Relaxed structures: amorphous Ge68Zn32 oxide

A learned potential made each cell by melting and quenching, and DFT then relaxed it at 0 K.

A cell of the glass, with its volume free (Ge25O62Zn12), relaxed in r2SCAN+rVV10:
99
Lattice="10.8107 0 0 0 10.8107 0 0 0 10.8107" pbc="T T T"
Ge 8.6 1.983 0.04
Zn 5.195 3.099 0.044
O 5.932 9.951 0.04
Ge 4.3 10.638 0.078
Zn 2.253 2.544 0.275
O 2.288 4.448 0.399
Ge 10.654 7.386 0.603
O 9.447 3.409 0.657
O 7.429 5.207 0.805
O 1.576 7.222 0.819
O 8.839 0.514 0.936
O 4.035 1.549 0.905
Ge 5.689 5.707 0.889
Ge 2.317 5.783 1.512
O 3.947 6.478 1.529
O 6.234 7.29 1.586
O 5.301 4.157 1.831
O 4.08 10.165 1.852
O 9.835 6.783 2.015
Ge 9.754 0.24 2.405
Zn 4.038 8.282 2.38
O 10.425 9.417 2.646
O 0.108 1.461 2.697
Ge 4.214 0.98 2.754
O 1.373 5.303 2.915
O 5.912 0.949 3.21
Ge 6.76 7.068 3.249
O 3.753 2.687 3.361
Ge 10.673 6.061 3.416
O 8.408 10.643 3.509
Zn 10.256 2.972 3.559
Ge 4.995 4.06 3.576
O 6.525 5.416 3.832
O 2.788 8.283 3.836
O 9.646 4.758 3.873
O 8.215 7.641 3.914
O 5.552 8.253 3.868
O 2.957 0.438 3.955
O 8.26 2.539 4.04
O 3.821 5.266 4.124
Ge 9.63 8.664 4.053
Ge 7.353 1.07 4.212
O 10.78 7.394 4.531
Zn 7.958 4.347 4.831
Ge 2.658 9.691 4.791
Zn 2.535 2.145 4.922
O 5.763 3.193 4.971
O 0.854 3.048 5.106
Ge 5.266 8.506 5.588
O 9.395 9.453 5.611
O 1.158 10.002 5.557
Ge 3.577 5.814 5.749
O 7.098 0.481 5.869
O 1.985 6.422 5.933
O 4.047 9.669 5.971
O 4.814 6.95 6.291
O 6.861 8.512 6.328
O 10.133 1.005 6.456
Ge 10.708 2.649 6.504
O 9.286 3.772 6.488
Ge 5.622 3.803 6.63
O 2.98 1.566 6.711
O 6.903 4.948 6.734
Ge 7.886 9.952 6.728
O 3.99 4.488 6.872
Ge 10.771 10.082 6.855
Ge 1.221 6.733 7.487
O 8.656 6.726 7.522
Zn 6.679 6.741 7.59
O 5.548 2.446 7.736
Ge 9.279 5.109 7.69
O 0.433 8.266 7.657
O 0.225 5.347 7.771
O 9.241 9.861 7.895
Ge 3.822 1.855 8.136
O 0.652 2.795 8.118
O 6.833 10.215 8.272
O 0.862 10.721 8.348
O 2.564 6.577 8.664
Zn 9.501 8.107 8.82
Zn 6.559 1.155 8.88
O 5.519 7.791 8.864
Ge 0.173 1.391 9.05
O 8.492 4.346 9.065
O 4.494 0.588 9.192
Zn 3.682 8.002 9.218
O 9.241 1.517 9.267
O 3.407 2.994 9.415
Zn 3.225 4.934 9.436
Ge 6.649 8.973 9.593
O 7.98 8.013 10.002
O 5.087 5.054 10.172
Zn 1.254 9.903 10.17
O 10.083 6.103 10.311
O 3.094 9.436 10.306
O 6.883 2.171 10.472
O 10.538 8.848 10.504
O 1.046 1.17 10.577
Ge 8.832 4.915 10.693

A cell of the glass, with its volume free (Ge26O64Zn12), relaxed in r2SCAN+rVV10:
102
Lattice="11.0407 0 0 0 11.0407 0 0 0 11.0407" pbc="T T T"
Zn 3.589 1.295 0.029
O 10.941 7.402 0.078
O 1.548 1.447 0.162
O 7.805 1.938 0.252
O 5.003 5.99 0.275
Ge 6.292 7.183 0.316
Ge 9.243 2.851 0.623
Ge 7.697 0.218 0.653
O 5.511 8.657 0.745
Ge 3.846 9.19 0.719
Zn 10.564 9.29 0.723
O 2.648 7.917 0.827
O 7.6 6.67 1.35
O 8.979 10.303 1.4
O 9.075 4.318 1.507
O 6.245 0.006 1.623
Ge 0.735 1.402 1.747
O 10.119 1.772 1.698
O 3.337 4.315 1.788
Ge 4.802 5.254 1.862
O 4.027 1.689 1.979
O 6.263 4.33 2.155
O 0.919 10.739 2.156
O 3.765 9.978 2.322
Ge 7.838 5.157 2.356
Ge 4.887 0.262 2.651
O 10.812 8.453 2.822
O 1.464 2.472 2.888
Ge 3.126 2.979 2.871
O 7.771 1.552 3.185
O 4.678 6.424 3.164
O 9.055 6.227 3.348
O 7.744 8.811 3.373
Ge 9.263 7.964 3.525
Zn 8.322 10.791 3.456
Ge 0.48 9.92 3.639
O 7.91 4.342 4.123
O 4.782 0.393 4.385
O 10.107 10.52 4.426
Ge 8.076 2.582 4.514
O 3.615 3.31 4.478
O 1.835 9.719 4.727
Ge 5.035 6.54 4.892
O 6.942 6.714 4.949
O 5.302 8.417 5.006
Zn 3.924 9.725 5.005
O 9.752 2.468 5.071
Ge 8.614 5.784 5.198
Zn 4.94 2.197 5.311
O 9.151 7.828 5.336
Ge 7.108 8.568 5.258
O 7.5 10.313 5.339
O 10.309 5.273 5.491
O 6.833 2.222 5.739
O 5.32 4.804 5.67
O 3.471 6.647 5.746
O 1.478 1.059 6.003
Zn 3.071 4.683 5.982
Ge 10.548 3.656 6.111
Zn 9.515 9.902 6.203
O 1.29 3.564 6.272
Ge 1.646 10.421 6.482
Zn 7.011 0.521 6.784
O 8.055 5.101 6.752
O 3.257 9.873 6.873
O 0.244 9.567 7.043
O 3.751 2.423 7.067
Ge 6.38 4.775 7.1
O 7.256 8.47 7.121
Ge 1.954 2.171 7.334
O 8.726 0.021 7.537
O 9.865 3.171 7.661
Zn 3.446 7.106 7.756
O 3.044 5.178 7.92
O 5.501 0.618 8.032
O 5.696 6.127 7.977
O 6.267 3.376 8.116
Ge 6.307 7.718 8.348
O 1.825 0.552 8.427
Ge 4.966 2.26 8.443
O 0.185 5.392 8.615
Zn 4.228 10.246 8.601
O 4.724 8.382 8.652
Zn 0.419 8.721 8.762
O 1.622 2.979 8.893
Ge 9.865 4.308 9.007
Ge 1.788 4.733 9.025
O 1.944 7.634 9.038
Ge 8.951 10.5 9.149
O 9.571 8.851 9.248
O 8.594 5.349 9.505
O 10.113 0.662 9.805
Ge 0.818 0.451 9.879
O 7.184 7.591 9.886
O 4.344 2.565 9.988
Zn 9.266 7.022 10.04
O 7.461 10.574 10.08
O 10.318 3.275 10.371
O 0.884 9.848 10.438
O 3.742 10.467 10.542
O 2.015 5.369 10.661
Ge 1.608 7.088 10.701

A cell of the glass, with its volume free (Ge25O62Zn12), relaxed in r2SCAN+rVV10:
99
Lattice="11.1991 0 0 0 11.1991 0 0 0 11.1991" pbc="T T T"
Ge 6.318 4.12 0.033
Ge 7.992 6.501 0.079
O 9.57 5.678 0.168
Ge 10.352 0.334 0.269
Ge 3.335 3.292 0.469
O 4.652 4.411 0.577
O 10.423 1.929 0.837
O 7.099 2.74 0.862
O 0.759 7.087 0.881
O 7.821 8.088 0.983
Ge 6.473 1.174 1.291
O 7.102 5.348 1.259
Zn 0.556 3.104 1.375
Ge 10.651 6.123 1.438
O 2.943 8.841 1.453
O 10.075 10.409 1.607
O 2.583 2.787 1.983
Ge 2.101 7.397 2.012
O 5.051 1.367 2.293
O 11.197 4.713 2.328
O 3.119 6.058 2.271
O 7.547 0.425 2.43
O 9.588 6.796 2.745
Ge 8.181 7.875 2.752
Ge 9.008 10.86 2.917
Zn 6.981 5.129 3.215
O 1.105 7.792 3.434
O 6.873 7.147 3.626
O 8.502 9.34 3.622
O 0.726 2.274 3.653
Ge 2.488 2.592 3.725
Ge 4.892 0.543 3.845
Zn 3.925 5.441 3.84
O 5.09 10.069 3.756
O 1.025 10.7 3.759
O 5.449 4.121 3.935
Zn 10.179 4.955 3.897
O 9.651 0.637 4.212
O 8.371 4.348 4.295
O 3.316 1.191 4.356
Ge 0.16 0.837 4.484
Ge 1.133 9.137 4.516
O 2.657 4.069 4.581
Zn 5.696 8.479 4.565
O 5.988 1.357 5.099
O 4.506 6.963 5.08
Ge 5.75 3.178 5.394
O 2.573 9.012 5.468
O 10.878 9.094 5.512
O 10.136 5.41 5.731
Ge 8.664 4.329 6.106
O 2.032 6.126 6.102
Ge 3.161 7.451 6.063
O 0.573 1.144 6.163
O 9.462 2.737 6.307
O 6.285 9.53 6.305
O 4.441 3.117 6.526
O 6.947 3.851 6.479
Zn 2.844 4.31 6.532
Zn 6.142 0.266 6.807
Zn 0.34 5.718 6.925
O 8.761 8.018 6.914
Ge 10.921 2.378 7.123
Ge 10.354 8.695 7.106
O 0.727 3.782 7.513
Ge 7.142 8.562 7.454
O 6.469 6.959 7.694
O 3.403 7.939 7.737
O 8.774 4.996 7.849
O 7.732 0.858 7.943
O 0.363 7.614 7.907
O 1.511 10.074 8.012
O 10.113 10.141 8.094
Zn 4.951 3.683 8.331
O 5.024 0.791 8.403
O 3.281 4.527 8.42
Ge 1.92 8.432 8.526
O 10.753 1.411 8.608
Ge 7.719 6.097 8.619
Ge 8.668 10.861 8.783
Ge 0.84 0.213 8.936
O 2.204 1.387 8.914
O 7.376 9.584 8.919
Zn 1.843 3.54 9.121
Zn 6.616 1.412 9.514
Ge 3.749 0.76 9.579
O 6.233 3.252 9.622
O 8.464 7.302 9.683
O 6.853 5.555 10.126
O 2.257 8.003 10.156
O 3.317 10.45 10.273
O 8.903 0.063 10.454
O 0.5 10.861 10.559
O 5.181 8.316 10.827
O 4.091 1.917 10.855
Zn 6.67 9.445 10.891
O 1.759 3.69 11
Ge 3.573 8.866 11.009
O 6.291 0.168 11.056

A cell of the glass, with its volume free (Ge26O64Zn12), relaxed in r2SCAN+rVV10:
102
Lattice="11.2138 0 0 0 11.2138 0 0 0 11.2138" pbc="T T T"
Ge 10.556 0.248 0.093
O 4.609 5.421 0.171
O 11.014 3.934 0.306
Ge 10.313 8.329 0.418
Zn 1.697 4.133 0.676
Ge 9.753 5.262 0.724
O 2.053 6.278 0.843
O 6.925 6.315 0.763
O 4.421 8.151 1.041
Zn 7.184 8.348 1.064
Ge 3.76 6.561 1.199
Ge 5.637 1.095 1.419
O 0.548 8.321 1.38
O 5.463 10.525 1.399
O 7.373 1.396 1.533
O 3.278 3.465 1.503
O 8.996 8.583 1.578
O 8.562 4.397 1.738
O 10.054 0.294 1.806
O 10.435 6.157 2.072
Ge 7.09 5.171 2.2
Ge 0.899 6.693 2.25
O 5.865 3.948 2.429
Ge 8.594 0.929 2.643
Ge 4.941 9.505 2.715
Ge 4.152 4.127 2.843
O 1.319 4.901 2.77
O 4.838 1.637 2.926
O 4.061 5.985 2.862
O 6.245 8.297 2.884
Zn 9.862 9.692 2.89
O 3.344 9.166 3.254
O 8.34 10.704 3.589
O 8.969 2.281 3.659
O 7.254 5.954 3.76
O 1.446 7.344 3.802
O 0.286 9.816 3.795
Zn 2.053 10.495 3.944
O 0.63 2.679 4.207
O 5.51 10.464 4.223
Ge 1.623 4.129 4.303
O 3.367 3.793 4.393
Ge 6.531 7.395 4.42
Ge 4.612 0.795 4.48
Zn 3.275 7.554 4.474
O 2.932 0.682 4.757
Ge 10.188 2.751 4.782
O 10.392 7.102 4.905
Ge 0.322 8.52 5.003
O 9.647 4.36 5.206
Zn 7.327 10.249 5.16
O 7.705 8.326 5.287
O 5.029 7.343 5.355
O 5.619 1.571 5.671
O 1.134 5.123 5.703
O 1.967 8.82 5.695
Ge 10.659 5.622 5.838
O 10.186 1.743 6.209
O 10.461 9.306 6.196
Zn 9.123 7.93 6.561
O 7.911 0.098 6.684
Ge 6.667 1.264 7.048
O 5.878 5.588 7.139
O 3.839 10.182 7.136
O 1.497 2.787 7.258
O 9.965 6.236 7.33
O 3.339 7.351 7.363
Ge 2.565 8.958 7.373
O 7.087 2.935 7.475
Ge 5.07 7.143 7.466
Zn 9.764 10.51 7.548
Ge 11.195 1.971 7.622
O 4.221 3.345 7.635
O 6.167 8.532 7.637
Ge 5.794 4.032 7.945
O 8.835 8.889 8.312
O 11.07 0.433 8.399
O 5.802 0.634 8.45
Ge 2.767 2.846 8.479
O 10.507 3.272 8.623
O 1.395 9.22 8.574
Ge 4.217 11.164 8.561
O 2.89 1.102 8.735
Zn 9.301 5.919 9.046
Ge 7.322 8.423 8.988
O 7.497 6.655 9.365
O 4.958 7.052 9.413
Zn 1.578 10.793 9.626
O 6.015 4.288 9.687
O 3.715 10.225 9.921
O 2.604 3.653 10.006
Ge 9.981 3.096 10.26
Ge 6.048 5.953 10.343
O 8.905 4.502 10.369
Zn 4.753 8.83 10.494
O 6.746 9.067 10.511
O 9.45 1.501 10.661
O 10.234 9.822 10.666
O 9.984 6.77 10.787
Zn 4.339 3.406 10.996
O 0.993 0.622 11.099
O 5.105 1.712 11.149

A cell of the glass, with its volume free (Ge25O62Zn12), relaxed in r2SCAN+rVV10:
99
Lattice="10.8072 0 0 0 10.8072 0 0 0 10.8072" pbc="T T T"
O 1.382 6.461 0.118
O 1.925 4.184 0.41
Ge 4.914 7.741 0.415
O 5.91 6.235 0.582
O 7.205 3.545 0.812
Ge 9.81 10.052 0.807
Ge 2.149 2.524 0.911
Zn 5.425 2.885 0.873
O 10.378 8.399 0.975
Ge 6.557 10.363 0.985
O 3.736 1.872 1.11
Zn 1.913 10.583 1.063
O 5.657 8.96 1.459
O 8.24 10.284 1.546
O 3.779 7.006 1.617
Zn 2.014 5.838 1.863
O 0.08 0.045 2.009
O 6.154 0.953 1.955
Ge 8.234 3.742 2.125
O 8.967 5.324 2.084
O 9.235 2.186 2.204
O 4.583 4.181 2.169
Ge 5.058 5.823 2.188
O 1.381 2.556 2.533
O 2.978 10.456 2.632
Zn 4.345 0.956 2.732
Ge 10.774 1.604 2.912
Zn 7.757 1.106 3.189
O 0.592 6.303 3.216
Ge 9.73 5.98 3.521
O 2.82 5.471 3.641
O 5.885 6.309 3.646
O 7.489 3.348 3.734
O 2.223 8.131 3.871
Zn 3.765 3.887 4.044
O 4.633 2.212 4.134
O 8.923 7.439 4.1
Ge 2.8 9.696 4.205
O 10.523 1.571 4.606
O 9.753 4.594 4.603
Ge 1.857 6.599 4.672
O 6.97 0.549 4.787
O 4.487 9.645 4.771
O 10.167 9.925 4.834
Ge 5.775 1.67 5.33
Ge 8.23 3.955 5.274
Ge 9.814 8.316 5.34
O 1.983 10.79 5.289
Ge 5.777 5.94 5.397
O 4.569 4.673 5.692
O 0.403 7.245 5.682
Ge 0.33 0.327 5.848
O 7.424 5.418 5.818
O 6.799 2.898 6.207
O 1.523 4.337 6.18
O 2.79 6.538 6.252
O 5.729 7.391 6.365
O 4.637 0.979 6.5
O 9.197 2.989 6.522
Ge 4.68 10.021 6.472
O 9.04 8.319 6.924
O 0.666 1.743 6.99
Ge 0.203 3.533 7.061
Ge 3.152 4.882 7.138
O 3.438 9.23 7.407
O 6.188 9.685 7.36
O 0.195 10.133 7.389
O 10.014 5.184 7.458
Zn 0.606 6.677 7.486
O 3.386 3.142 7.606
Zn 7.27 7.694 7.558
Ge 7.804 2.362 7.664
Zn 4.151 7.439 7.68
O 8.433 0.722 7.932
O 4.459 5.641 8.18
O 6.216 1.604 8.344
Ge 9.762 9.419 8.413
O 1.885 5.645 8.52
Ge 4.517 2.264 8.624
Ge 7.016 10.635 8.607
Zn 1.501 1.52 8.778
O 7.492 6.176 8.844
O 0.606 3.359 8.858
O 8.016 3.567 8.904
Ge 8.888 5.111 8.851
O 10.754 7.941 8.941
O 8.062 9.186 9.032
O 3.432 0.94 9.073
Zn 3.433 9.839 9.278
Zn 5.861 5.129 9.452
O 4.593 8.264 9.632
O 4.988 3.427 9.859
Ge 0.964 4.896 9.85
O 10.146 10.454 9.952
O 10.032 5.258 10.181
O 6.161 10.73 10.156
Ge 0.753 8.015 10.529
O 2.047 9.21 10.549
O 1.31 1.335 10.766

A cell of the glass, with its volume free (Ge26O64Zn12), relaxed in r2SCAN+rVV10:
102
Lattice="11.0245 0 0 0 11.0245 0 0 0 11.0245" pbc="T T T"
O 7.787 4.018 0.137
O 1.096 6.535 0.295
O 7.481 9.157 0.49
O 3.353 0.668 0.668
Ge 1.832 1.511 0.849
O 4.662 2.995 0.937
Zn 10.361 6.221 0.889
O 5.555 6.578 0.856
O 1.971 9.134 0.93
Ge 6.293 10.373 0.881
O 1.68 3.242 1.004
O 4.847 9.378 1.004
Zn 9.219 9.251 1.314
O 9.728 0.171 1.503
Ge 3.316 10.114 1.462
Ge 8.212 4.106 1.898
O 7.935 2.361 2.005
O 9.865 4.625 2.034
O 9.331 7.531 2.045
O 1.324 0.577 2.268
Zn 0.543 3.744 2.506
O 6.792 10.907 2.547
Ge 4.355 3.567 2.599
O 7.363 5.42 2.713
Zn 5.095 6.94 2.744
O 4.018 5.261 2.785
Ge 10.777 0.475 2.987
Ge 8.181 6.931 3.245
O 3.535 10.364 3.177
Ge 6.864 1.541 3.31
O 5.849 3.01 3.337
O 6.733 7.914 3.471
O 10.736 2.158 3.632
O 3.05 2.886 3.644
O 3.393 7.641 3.704
O 0.691 5.223 3.815
Zn 2.526 5.933 3.996
O 10.322 10.287 4.068
O 8.228 1.37 4.43
Zn 6.608 9.743 4.35
Ge 3.311 9.218 4.471
O 9.228 6.742 4.643
O 5.843 0.689 4.651
O 9.15 4.026 4.824
Ge 10.304 5.379 4.875
Ge 9.538 2.346 4.989
Ge 3.161 3.265 5.403
O 4.86 9.336 5.397
O 2.074 9.876 5.498
O 2.854 4.954 5.651
O 7.943 9.806 5.847
Zn 9.798 10.569 5.9
O 4.763 2.977 6.052
Ge 5.587 1.456 6.187
O 2.162 2.165 6.299
O 9.995 1.539 6.465
O 10.78 5.243 6.54
O 1.469 7.571 6.652
O 4.678 7.042 6.824
O 7.062 1.999 7.042
O 6.281 4.787 7.098
O 7.589 7.192 7.065
O 4.631 0.439 7.224
Zn 3.05 6.237 7.152
Ge 1.656 9.464 7.224
O 10.831 9.558 7.249
Ge 4.666 9.694 7.153
Ge 7.631 8.932 7.323
Ge 0.452 6.458 7.589
Ge 6.088 6.46 7.562
O 3.265 9.084 7.9
O 1.604 0.109 8.038
Ge 2.012 1.769 8.026
Ge 6.856 3.448 7.984
O 6.065 9.233 8.062
Zn 9.992 2.34 8.291
O 8.518 3.864 8.529
O 1.736 5.68 8.501
O 10.123 7.106 8.484
O 0.773 2.872 8.582
O 8.629 9.412 8.645
Ge 10.303 8.849 8.858
O 1.101 8.641 9.199
O 3.224 2.218 9.329
O 6.002 6.456 9.364
O 5.987 3.042 9.47
O 9.138 1.4 9.883
Zn 1.306 4.361 9.881
Ge 8.91 4.839 10.007
O 3.754 4.789 10.086
O 3.484 7.578 10.118
Ge 4.39 3.13 10.232
O 10.504 4.442 10.42
Ge 4.58 6.304 10.469
O 10.213 9.63 10.549
O 0.78 0.978 10.579
O 8.717 6.469 10.589
Ge 1.852 7.933 10.651
Ge 10.207 0.366 10.782
O 6.207 0.703 10.886
Zn 7.491 2.042 10.884
Zn 7.104 7.386 10.941
